Relaxed structures from a DFT study of a free-standing (100) film of 6 cation layers cut from antipolar orthorhombic (Pbca) HfO2; indexed on a 10.0 × 5.2 × 5.0 Å cell, at -3% biaxial strain, bare

They can include metastable forms, forms that only their symmetry keeps from distorting, and reference structures, such as a clean host or a free molecule. Many lattices were held, and may come from another functional. Learned potentials proposed many of the starting structures, and made any amorphous part.

A bulk crystal (HfO2), relaxed in r2SCAN+rVV10 with the lattice of the film's plane held:
{"group": "Pbca", "cell": {"a": 4.89, "b": 10.224, "c": 5.059}, "sites": [["Hf", "8c", 0.2453, 0.6163, 0.9681], ["O", "8c", 0.0023, 0.5215, 0.2596], ["O", "8c", 0.1387, 0.2067, 0.616]]}

A film (12 Hf and 24 O atoms), relaxed in r2SCAN+rVV10:
36
Lattice="4.8903 0 0 0 5.0589 0 0 0 29.2" pbc="T T F"
O 4.685 1.707 6.985
O 2.24 4.109 7.182
Hf 1.01 0.455 7.928
Hf 3.526 2.893 8.151
O 4.761 4.296 8.962
O 2.404 1.36 9.062
O 4.79 1.772 9.548
O 2.491 3.833 9.872
Hf 3.718 0.245 10.603
Hf 1.342 2.463 10.75
O 0.686 0.501 11.534
O 3.037 1.832 11.69
O 0.625 3.111 12.492
O 3.121 4.439 12.452
Hf 3.674 2.713 13.432
Hf 1.249 4.922 13.384
O 4.873 1.218 14.375
O 2.433 1.312 14.398
O 2.441 3.76 14.803
O 0.002 3.855 14.826
Hf 3.624 0.15 15.816
Hf 1.199 2.359 15.768
O 1.751 0.633 16.749
O 4.248 1.961 16.709
O 1.834 3.24 17.511
O 4.185 4.572 17.666
Hf 3.529 2.608 18.45
Hf 1.153 4.828 18.597
O 2.379 1.24 19.33
O 0.08 3.301 19.653
O 2.466 3.713 20.139
O 0.108 0.777 20.238
Hf 1.343 2.181 21.05
Hf 3.859 4.62 21.272
O 2.628 0.964 22.019
O 0.183 3.367 22.215

A film (12 Hf and 24 O atoms), relaxed in r2SCAN+rVV10:
36
Lattice="4.8903 0 0 0 5.0589 0 0 0 29.3" pbc="T T F"
O 0.366 3.027 6.985
O 2.848 0.31 7.149
Hf 4.083 1.721 7.891
Hf 1.571 4.185 8.119
O 2.633 2.619 8.858
O 0.308 0.496 8.981
O 0.266 2.999 9.619
O 2.584 5.047 9.914
Hf 1.508 1.676 10.523
Hf 4.056 4.143 10.864
O 3.172 2.206 11.502
O 0.531 0.367 11.697
O 0.615 2.933 12.371
O 3.167 4.37 12.7
Hf 1.245 4.607 13.449
Hf 3.709 2.428 13.48
O 0.004 0.953 14.412
O 2.421 1.06 14.454
O 0.015 3.59 14.846
O 2.432 3.483 14.888
Hf 3.617 4.957 15.82
Hf 1.19 2.078 15.851
O 4.159 1.842 16.6
O 1.819 0.403 16.929
O 1.904 2.897 17.603
O 4.152 4.737 17.799
Hf 3.271 1.616 18.437
Hf 0.928 4.208 18.776
O 4.743 2.52 19.386
O 2.168 0.473 19.681
O 2.128 3.029 20.317
O 4.692 0.094 20.441
Hf 0.864 1.66 21.18
Hf 3.242 4.255 21.409
O 4.478 2.844 22.15
O 2.069 0.502 22.315
